Relaxed structures from a DFT study of the aqueous equilibrium [B(OH)3] + C6H8O7 ⇌ [B(C6H6O7)(OH)(H2O)] + H2O; ligand, in any protonation state: citrate

They can include metastable forms and fragments. Learned potentials proposed many of the starting structures.

A dissolved species (1 B, 6 C, 9 H and 9 O atoms, singlet), relaxed in B3LYP-D4 in a continuum of water:
25
pbc="F F F"
B -0.285 -1.966 -0.333
O 0.037 -0.832 0.517
C 0.487 0.27 -0.264
C -0.359 1.525 -0.032
C -1.831 1.45 -0.351
O -2.472 0.453 -0.662
O -2.407 2.64 -0.257
C 1.971 0.561 0.062
C 2.285 0.737 1.538
O 1.668 -0.08 2.385
O 3.102 1.543 1.946
C 0.414 -0.248 -1.712
O 0.061 -1.519 -1.708
O 0.669 0.397 -2.708
H 0.06 2.361 -0.611
H -0.282 1.822 1.027
H 2.317 1.45 -0.479
H 2.579 -0.297 -0.272
O 0.241 -3.217 0.007
O -1.864 -2.071 -0.398
H -3.364 2.567 -0.442
H 0.998 -0.626 1.889
H 0.464 -3.288 0.946
H -2.232 -1.137 -0.474
H -2.259 -2.493 0.386

A dissolved species (1 B, 6 C, 7 H and 8 O atoms, singlet), relaxed in B3LYP-D4 in a continuum of water:
22
pbc="F F F"
B 0.924 1.366 1.216
O 0.393 0.105 1.163
C -0.102 -0.124 -0.168
C -1.603 -0.42 -0.135
C -2.444 0.668 0.481
O -2.072 1.813 0.66
O -3.668 0.244 0.791
C 0.618 -1.315 -0.805
C 2.117 -1.173 -0.875
O 2.716 -0.119 -0.777
O 2.725 -2.339 -1.084
C 0.216 1.205 -0.889
O 0.818 2.037 -0.019
O -0.021 1.484 -2.035
H -1.965 -0.574 -1.166
H -1.775 -1.364 0.402
H 0.361 -2.231 -0.254
H 0.251 -1.453 -1.835
O 1.494 1.971 2.268
H 1.525 1.435 3.077
H 3.689 -2.199 -1.165
H -4.196 0.985 1.148

A dissolved species (1 B, 6 C, 9 H and 9 O atoms, singlet), relaxed in B3LYP-D4 in a continuum of water:
25
pbc="F F F"
B -1.38 -0.064 -1.564
O -1.016 -0.378 -0.271
C 0.28 -0.238 0.28
C 0.328 -1.141 1.545
C -0.738 -0.795 2.562
O -0.618 0.062 3.418
O -1.837 -1.537 2.432
C 0.572 1.226 0.675
C 0.61 2.281 -0.418
O -0.266 3.117 -0.556
O 1.689 2.321 -1.196
C 1.366 -0.811 -0.661
O 1.038 -1.983 -1.167
O 2.435 -0.261 -0.861
H 1.309 -1.029 2.024
H 0.193 -2.182 1.229
H -0.208 1.537 1.378
H 1.537 1.251 1.202
O -2.701 -0.248 -1.852
O -0.422 0.38 -2.428
H -2.497 -1.272 3.102
H 2.249 1.522 -1.047
H 1.754 -2.318 -1.742
H -2.948 -0.034 -2.764
H -0.729 0.593 -3.321

A dissolved species (1 B, 6 C, 7 H and 8 O atoms, singlet), relaxed in B3LYP-D4 in a continuum of water:
22
pbc="F F F"
B 0.049 0.36 1.995
O 0.802 0.46 0.856
C 0.026 -0.034 -0.247
C 0.735 -1.217 -0.911
C 1.002 -2.382 0.007
O 0.457 -2.554 1.082
O 1.892 -3.231 -0.503
C -0.17 1.068 -1.292
C -0.842 2.312 -0.771
O -1.495 2.366 0.255
O -0.664 3.357 -1.577
C -1.303 -0.451 0.421
O -2.269 -0.929 -0.114
O -1.223 -0.192 1.741
H 1.682 -0.872 -1.35
H 0.117 -1.589 -1.746
H -0.791 0.68 -2.117
H 0.804 1.331 -1.728
O 0.484 0.749 3.203
H 2.009 -3.991 0.099
H -1.148 4.131 -1.227
H -0.153 0.627 3.924

A dissolved species with 12 outer waters (1 B, 6 C, 31 H and 20 O atoms, singlet), relaxed in B3LYP-D4 in a continuum of water:
58
pbc="F F F"
B -0.654 0.714 0.439
O -1.211 -0.54 0.375
C -1.683 -0.762 -0.965
C -3.187 -1.063 -0.933
C -3.963 0.01 -0.202
O -3.785 1.202 -0.446
O -4.812 -0.441 0.685
C -0.941 -1.931 -1.616
C 0.562 -1.79 -1.655
O 1.148 -0.806 -1.198
O 1.169 -2.806 -2.203
C -1.37 0.575 -1.671
O -0.8 1.409 -0.784
O -1.557 0.848 -2.829
H -3.563 -1.114 -1.968
H -3.346 -2.042 -0.463
H -1.182 -2.856 -1.07
H -1.307 -2.072 -2.645
O -0.064 1.284 1.494
H 0.179 0.636 2.23
H 2.211 -2.718 -2.199
H -5.307 0.312 1.199
O 4.913 -0.343 -2.765
H 4.235 0.318 -2.457
H 5.238 -0.027 -3.622
O 4.648 -2.782 0.339
H 3.914 -2.277 0.757
H 5.334 -2.099 0.173
O -1.645 3.267 2.841
H -1.069 2.613 2.394
H -1.72 2.944 3.752
O 3.042 1.237 -1.625
H 3.459 1.278 -0.735
H 2.345 0.558 -1.528
O -4.072 3.217 1.47
H -3.235 3.229 1.989
H -3.909 2.576 0.746
O 6.262 -0.596 -0.391
H 5.951 -0.489 -1.323
H 7.223 -0.473 -0.408
O 4.367 0.963 0.823
H 4.668 1.642 1.447
H 5.176 0.499 0.497
O -5.984 1.35 2.085
H -5.364 2.117 2.016
H -6.833 1.654 1.683
O 2.607 -1.093 1.274
H 3.204 -0.309 1.216
H 2.074 -1.042 0.456
O 0.84 -0.431 3.235
H 0.246 -1.175 3.421
H 1.508 -0.78 2.588
O 3.7 -2.767 -2.227
H 4.1 -1.921 -2.538
H 4.032 -2.86 -1.296
O -8.379 2.178 0.982
H -8.329 2.246 0.015
H -9.083 1.529 1.142

A dissolved species with 12 outer waters (1 B, 6 C, 33 H and 21 O atoms, singlet), relaxed in B3LYP-D4 in a continuum of water:
61
pbc="F F F"
B 0.71 -1.815 -1.517
O 0.988 -0.489 -0.963
C 1.832 0.269 -1.806
C 1.19 1.602 -2.203
C -0.249 1.526 -2.652
O -0.774 0.541 -3.168
O -0.898 2.652 -2.454
C 3.215 0.495 -1.134
C 3.133 1.291 0.15
O 3.024 0.631 1.286
O 3.167 2.517 0.164
C 2.094 -0.667 -3.004
O 1.577 -1.847 -2.761
O 2.727 -0.374 -4.002
H 1.768 2.055 -3.026
H 1.241 2.307 -1.365
H 3.854 1.052 -1.832
H 3.668 -0.486 -0.937
O 0.914 -2.886 -0.618
O -0.699 -1.894 -2.07
H -1.904 2.567 -2.658
H 2.881 -0.37 1.223
H 1.528 -2.614 0.102
H -0.9 -1.053 -2.554
H -1.524 -2.168 -1.458
O -3.302 -0.377 0.699
H -2.345 -0.107 0.792
H -3.609 -0.562 1.6
O 0.278 -0.947 2.912
H -0.155 -0.406 2.206
H -0.36 -1.675 3.111
O 1.188 3.61 1.947
H 1.185 2.909 2.636
H 1.924 3.341 1.359
O -1.022 -4.183 0.778
H -0.277 -3.779 0.261
H -0.954 -5.141 0.653
O 2.363 -1.865 1.501
H 2.963 -2.402 2.04
H 1.595 -1.617 2.094
O -3.449 2.542 -2.677
H -3.652 2.425 -1.708
H -3.779 1.74 -3.112
O -2.663 -2.606 -0.717
H -2.973 -1.845 -0.161
H -2.255 -3.255 -0.095
O 1.658 1.418 3.696
H 1.064 0.641 3.662
H 2.312 1.214 3.001
O -0.778 0.463 0.839
H -0.153 0.17 0.132
H -0.865 1.442 0.734
O -3.76 2.327 0.004
H -3.721 1.375 0.246
H -2.893 2.68 0.291
O -1.052 3.173 0.458
H -0.246 3.42 0.982
H -0.8 3.244 -0.48
O -1.481 -3.034 3.232
H -1.251 -3.649 3.945
H -1.298 -3.526 2.395
